Relaxed structures: Cu3Sn with Au on 6 of 30 Cu sites

The cell and atoms relaxed within their starting symmetry. The learned potential PET-MAD chose the sites of any additives.

The crystal (Au6Cu24Sn10), relaxed in r2SCAN:
{"group": "Pm", "cell": {"a": 5.577, "b": 4.352, "c": 25.059, "beta": 95.86}, "sites": [["Au", "1a", 0.0524, 0, 0.5759], ["Au", "1a", 0.4081, 0, 0.3688], ["Au", "1a", 0.8596, 0, 0.1602], ["Au", "1b", 0.3962, 0.5, 0.2309], ["Au", "1b", 0.7571, 0.5, 0.0248], ["Au", "1b", 0.9429, 0.5, 0.4398], ["Cu", "1a", 0.0271, 0, 0.0453], ["Cu", "1a", 0.1373, 0, 0.7698], ["Cu", "1a", 0.1426, 0, 0.2541], ["Cu", "1a", 0.2119, 0, 0.9581], ["Cu", "1a", 0.2156, 0, 0.4644], ["Cu", "1a", 0.3409, 0, 0.6703], ["Cu", "1a", 0.3691, 0, 0.1657], ["Cu", "1a", 0.4256, 0, 0.8589], ["Cu", "1a", 0.5527, 0, 0.5821], ["Cu", "1a", 0.6312, 0, 0.771], ["Cu", "1a", 0.7347, 0, 0.9572], ["Cu", "1a", 0.9085, 0, 0.3745], ["Cu", "1b", 0.0778, 0.5, 0.6423], ["Cu", "1b", 0.1663, 0.5, 0.8295], ["Cu", "1b", 0.2371, 0.5, 0.0177], ["Cu", "1b", 0.4353, 0.5, 0.4342], ["Cu", "1b", 0.5651, 0.5, 0.6402], ["Cu", "1b", 0.5885, 0.5, 0.1346], ["Cu", "1b", 0.6579, 0.5, 0.8305], ["Cu", "1b", 0.6614, 0.5, 0.3455], ["Cu", "1b", 0.7753, 0.5, 0.555], ["Cu", "1b", 0.8732, 0.5, 0.7443], ["Cu", "1b", 0.895, 0.5, 0.2255], ["Cu", "1b", 0.9589, 0.5, 0.9297], ["Sn", "1a", 0.508, 0, 0.0624], ["Sn", "1a", 0.6701, 0, 0.2718], ["Sn", "1a", 0.7025, 0, 0.4792], ["Sn", "1a", 0.8356, 0, 0.6762], ["Sn", "1a", 0.9281, 0, 0.8619], ["Sn", "1b", 0.1018, 0.5, 0.1218], ["Sn", "1b", 0.134, 0.5, 0.3282], ["Sn", "1b", 0.2932, 0.5, 0.5372], ["Sn", "1b", 0.3702, 0.5, 0.736], ["Sn", "1b", 0.4511, 0.5, 0.9246]]}
